Relaxed structures from a DFT study of Cl on C's site next to interstitial O in SiC (P63mc)

They can include metastable forms and reference structures, such as a clean host or a free molecule. Learned potentials proposed many of the starting structures, and made any amorphous part.

A periodic cell (C199ClOSi200, net moment 1 μB), relaxed in r2SCAN:
401
Lattice="15.3894 0 0 -7.6947 13.3276 0 0 0 20.1543" pbc="T T T"
Si -1.539 2.667 -0.002
Si -3.078 5.331 -0.002
Si -0.001 5.331 -0.001
Si 4.616 7.997 0.001
Si 7.693 7.997 0
Si 6.155 10.662 0
C 3.068 0.002 1.877
C 6.156 0.001 1.89
C 9.251 0.006 1.859
C 12.315 0.002 1.881
C 15.386 0.001 1.883
C -1.539 2.667 1.887
C 1.535 2.668 1.882
C 4.603 2.678 1.856
C 7.708 2.679 1.859
C 10.775 2.668 1.884
C -3.077 5.332 1.887
C -0.002 5.331 1.887
C 3.076 5.332 1.888
C 6.153 5.332 1.885
C 9.237 5.335 1.881
C -1.54 7.993 1.882
C 1.538 7.995 1.888
C 4.615 7.996 1.89
C 7.692 7.996 1.888
C 10.771 7.994 1.883
C 0.003 10.645 1.856
C -3.082 10.654 1.877
C 3.077 10.66 1.885
C 6.154 10.661 1.888
C 9.229 10.66 1.881
Si 6.155 1.826 2.444
Si 0.042 12.415 2.444
Si -0.002 1.777 2.518
Si 3.073 1.783 2.504
Si 9.238 1.78 2.505
Si 12.314 1.777 2.517
Si -1.54 4.443 2.52
Si 1.536 4.444 2.518
Si 4.614 4.446 2.516
Si 10.773 4.446 2.517
Si 7.698 4.454 2.508
Si -3.08 7.108 2.518
Si -0.001 7.106 2.518
Si 3.077 7.108 2.52
Si 6.154 7.109 2.521
Si 9.231 7.109 2.516
Si -4.628 9.767 2.513
Si -1.537 9.767 2.504
Si 1.54 9.77 2.516
Si 4.616 9.773 2.521
Si 7.692 9.773 2.522
Si -6.168 12.434 2.513
Si -3.108 12.422 2.484
Si 3.089 12.438 2.508
Si 6.155 12.438 2.516
C 6.157 1.828 4.316
C 0.044 12.416 4.316
C -0.002 1.776 4.414
C 3.071 1.786 4.394
C 9.237 1.78 4.407
C 12.315 1.775 4.411
C -1.539 4.443 4.416
C 1.537 4.444 4.412
C 4.615 4.435 4.418
C 10.772 4.447 4.411
C 7.698 4.455 4.401
C -3.08 7.108 4.414
C 0 7.106 4.412
C 3.075 7.107 4.416
C 6.151 7.105 4.416
C 9.228 7.108 4.408
C -4.628 9.767 4.4
C -1.535 9.765 4.394
C 1.531 9.777 4.418
C 4.611 9.772 4.416
C 7.691 9.772 4.415
C -6.168 12.434 4.4
C -3.099 12.428 4.411
C 3.09 12.437 4.401
C 6.152 12.435 4.408
Si 6.179 0.014 4.586
Si 3.034 0.023 5.033
Si 9.262 0 5.019
Si 12.318 0 5.04
Si -1.539 2.666 5.042
Si 1.531 2.671 5.038
Si 4.609 2.653 5.03
Si 7.708 2.691 5.019
Si 10.786 2.674 5.037
Si -3.078 5.332 5.042
Si -0.001 5.331 5.039
Si 3.076 5.329 5.039
Si 6.154 5.328 5.042
Si 9.236 5.337 5.04
Si -1.539 7.989 5.038
Si 1.536 7.997 5.039
Si 4.614 7.996 5.041
Si 7.691 7.996 5.041
Si 10.763 7.99 5.038
Si -3.08 10.613 5.033
Si -0.015 10.663 5.03
Si 3.074 10.664 5.042
Si 6.153 10.66 5.041
Si 7.683 13.324 5.038
Si 9.231 10.661 5.053
Cl 6.613 0.265 6.623
C 12.33 0 6.928
C 2.882 0.057 6.879
C 4.624 2.602 6.935
C -1.532 2.668 6.931
C 1.519 2.685 6.929
C 10.809 2.687 6.916
C 7.734 2.775 6.905
C -3.073 5.337 6.931
C 0.002 5.333 6.928
C 3.081 5.325 6.928
C 6.148 5.323 6.932
C 9.243 5.348 6.928
C -1.532 7.971 6.929
C 1.534 8.003 6.928
C 4.611 7.994 6.93
C 7.687 7.994 6.929
C 10.741 7.954 6.925
C -3.127 10.465 6.879
C -6.145 10.669 6.935
C -0.052 10.701 6.935
C 3.066 10.66 6.932
C 6.149 10.658 6.929
C 1.653 13.308 6.905
C 7.641 13.323 6.925
Si 1.434 0.911 7.551
Si 10.823 0.912 7.569
Si 13.838 0.888 7.561
Si 3.072 3.546 7.563
Si 6.158 3.543 7.569
Si -0.005 3.566 7.561
Si 9.278 3.588 7.569
Si 12.329 3.565 7.554
Si -1.531 6.21 7.561
Si 1.537 6.219 7.56
Si 4.617 6.219 7.56
Si 7.695 6.218 7.559
Si 10.765 6.21 7.561
Si -3.111 8.784 7.551
Si -0.011 8.886 7.563
Si 3.077 8.887 7.56
Si 6.152 8.884 7.557
Si 9.231 8.892 7.556
Si 7.698 11.546 7.556
Si -4.538 11.597 7.552
Si 1.53 11.56 7.569
Si 4.615 11.553 7.559
Si 4.362 0.863 7.683
Si 8.257 1.214 7.741
Si -1.689 11.343 7.683
O -2.821 12.588 7.719
C 1.517 0.894 9.456
C 4.575 0.948 9.532
C 7.714 0.9 9.483
C 10.789 0.888 9.469
C 13.847 0.891 9.459
C -0.002 3.558 9.457
C 3.072 3.563 9.46
C 6.156 3.556 9.467
C 9.24 3.57 9.469
C 12.315 3.557 9.453
C -1.537 6.216 9.457
C 1.539 6.22 9.456
C 4.616 6.221 9.456
C 7.695 6.221 9.458
C 10.772 6.217 9.459
C -3.085 8.864 9.456
C 0.004 8.877 9.46
C 3.078 8.885 9.456
C 6.155 8.885 9.455
C 9.233 8.884 9.456
C -4.619 11.55 9.467
C -1.508 11.486 9.532
C 1.54 11.551 9.468
C 4.618 11.551 9.458
C 7.692 11.552 9.456
Si 3.051 -0.001 10.106
Si 15.38 -0.001 10.082
Si -1.54 2.667 10.079
Si 1.532 2.667 10.081
Si 4.607 2.7 10.12
Si 7.699 2.689 10.111
Si 10.778 2.67 10.083
Si -3.078 5.331 10.079
Si 0 5.332 10.081
Si 3.076 5.337 10.08
Si 6.157 5.337 10.081
Si 9.235 5.341 10.089
Si -1.542 7.991 10.081
Si 1.542 7.993 10.08
Si 4.618 7.998 10.078
Si 7.695 7.999 10.077
Si 10.766 7.99 10.082
Si -3.093 10.641 10.106
Si 0.024 10.637 10.12
Si -6.156 10.663 10.075
Si 3.083 10.662 10.081
Si 6.157 10.662 10.077
Si -1.554 13.32 10.063
Si 1.56 13.321 10.111
Si 4.625 13.325 10.089
C 3.068 0 11.987
C 6.157 0.002 11.962
C 15.386 -0.001 11.973
C -1.539 2.667 11.969
C 1.538 2.668 11.971
C 4.615 2.683 11.997
C 7.695 2.673 11.987
C 10.775 2.668 11.973
C -3.078 5.332 11.969
C 0.001 5.332 11.97
C 3.078 5.334 11.97
C 6.156 5.335 11.972
C 9.233 5.336 11.978
C -1.538 7.996 11.971
C 1.541 7.996 11.97
C 4.617 7.997 11.968
C 7.694 7.998 11.969
C 10.77 7.996 11.973
C -3.083 10.654 11.987
C 0.014 10.653 11.997
C 3.081 10.661 11.972
C 6.156 10.662 11.969
C 9.231 10.661 11.971
C 1.545 13.326 11.987
C 4.62 13.325 11.978
Si -0.001 1.777 12.599
Si 3.075 1.782 12.607
Si 6.154 1.78 12.604
Si 9.238 1.78 12.606
Si 12.314 1.777 12.6
Si -1.539 4.443 12.598
Si 1.539 4.445 12.6
Si 10.773 4.445 12.6
Si 4.617 4.454 12.613
Si 7.694 4.451 12.608
Si -3.079 7.108 12.599
Si 0.001 7.108 12.6
Si 3.079 7.109 12.599
Si 6.157 7.112 12.599
Si 9.232 7.111 12.603
Si -4.624 9.771 12.607
Si -1.537 9.77 12.607
Si 1.548 9.769 12.613
Si 4.62 9.773 12.599
Si 7.694 9.774 12.599
Si -6.162 12.435 12.607
Si -3.08 12.438 12.599
Si 0.001 12.437 12.604
Si 3.084 12.435 12.608
Si 6.157 12.437 12.603
C -0.001 1.777 14.495
C 3.076 1.779 14.499
C 6.155 1.777 14.497
C 9.235 1.779 14.498
C 12.312 1.777 14.495
C -1.539 4.443 14.494
C 1.539 4.444 14.495
C 4.617 4.449 14.503
C 7.694 4.446 14.5
C 10.773 4.444 14.495
C -3.079 7.109 14.495
C 0.001 7.109 14.495
C 3.079 7.109 14.494
C 6.156 7.111 14.495
C 9.232 7.111 14.497
C -4.62 9.773 14.5
C -1.539 9.772 14.499
C 1.544 9.771 14.503
C 4.618 9.774 14.495
C 7.694 9.774 14.495
C -6.159 12.438 14.5
C -3.078 12.44 14.495
C -0.001 12.44 14.497
C 3.08 12.437 14.5
C 6.157 12.438 14.497
Si -0.001 0 15.118
Si 3.076 0 15.116
Si 6.155 0 15.116
Si 9.235 0 15.116
Si 12.314 0 15.117
Si -1.539 2.666 15.116
Si 1.537 2.667 15.117
Si 4.616 2.668 15.117
Si 7.695 2.667 15.116
Si 10.775 2.668 15.115
Si -3.078 5.332 15.116
Si 0 5.332 15.116
Si 3.077 5.334 15.119
Si 6.156 5.336 15.12
Si 9.234 5.334 15.117
Si -4.618 7.997 15.118
Si -1.539 7.995 15.117
Si 1.541 7.995 15.119
Si 4.617 7.998 15.117
Si 7.694 7.998 15.118
Si -3.079 10.662 15.116
Si 0.001 10.661 15.117
Si 3.082 10.661 15.12
Si 6.156 10.662 15.118
Si 9.231 10.661 15.12
C -0.001 0.001 17.006
C 3.077 0 17.004
C 6.155 0 17.004
C 9.235 0.001 17.004
C 12.313 0 17.005
C -1.539 2.667 17.004
C 1.537 2.667 17.004
C 4.616 2.667 17.005
C 7.695 2.667 17.004
C 10.775 2.667 17.002
C -3.078 5.332 17.004
C 0 5.332 17.005
C 3.076 5.334 17.006
C 6.156 5.334 17.007
C 9.234 5.334 17.005
C -4.617 7.997 17.006
C -1.54 7.995 17.004
C 1.54 7.995 17.006
C 4.617 7.997 17.006
C 7.694 7.998 17.007
C -3.079 10.662 17.004
C 0 10.661 17.005
C 3.08 10.661 17.007
C 6.155 10.662 17.007
C 9.232 10.662 17.007
Si 1.537 0.89 17.632
Si 4.615 0.889 17.629
Si 7.694 0.889 17.629
Si 10.776 0.891 17.629
Si 13.851 0.89 17.634
Si -0.002 3.555 17.634
Si 3.074 3.557 17.63
Si 6.156 3.557 17.63
Si 9.237 3.557 17.629
Si 12.313 3.555 17.633
Si -1.539 6.219 17.634
Si 1.538 6.22 17.636
Si 4.616 6.221 17.636
Si 7.695 6.221 17.635
Si 10.774 6.22 17.634
Si -3.078 8.884 17.632
Si 0 8.882 17.63
Si 3.078 8.884 17.636
Si 6.155 8.885 17.636
Si 9.233 8.885 17.635
Si -4.619 11.55 17.632
Si -1.54 11.55 17.629
Si 1.541 11.55 17.63
Si 4.618 11.551 17.635
Si 7.693 11.551 17.635
C 1.536 0.89 19.526
C 4.614 0.89 19.525
C 7.695 0.889 19.525
C 10.778 0.893 19.52
C 13.851 0.891 19.528
C -0.002 3.555 19.528
C 3.071 3.558 19.521
C 6.156 3.557 19.522
C 9.24 3.558 19.52
C 12.313 3.556 19.529
C -1.539 6.218 19.528
C 1.538 6.219 19.531
C 4.615 6.221 19.53
C 7.694 6.22 19.53
C 10.774 6.22 19.528
C -3.078 8.883 19.526
C 0 8.879 19.521
C 3.077 8.884 19.53
C 6.154 8.885 19.531
C 9.232 8.884 19.53
C -1.54 11.549 19.525
C -4.619 11.55 19.527
C 1.541 11.55 19.522
C 4.617 11.551 19.53
C 7.693 11.551 19.53
Si 3.073 0.001 20.142
Si 6.153 -0.001 20.137
Si 9.243 0.004 20.132
Si 12.314 0.002 20.148
Si 1.535 2.668 20.148
Si 4.609 2.673 20.131
Si 7.702 2.673 20.132
Si 10.776 2.668 20.148
Si 9.236 5.334 20.148
Si -1.54 7.993 20.148
Si -3.081 10.658 20.142
Si 0.002 10.653 20.131
Si 9.23 10.661 20.15
Si 15.387 0.001 20.15
Si 3.076 5.333 20.152
Si 6.155 5.333 20.15
Si 1.539 7.995 20.152
Si 10.771 7.995 20.15
Si 3.078 10.661 20.15
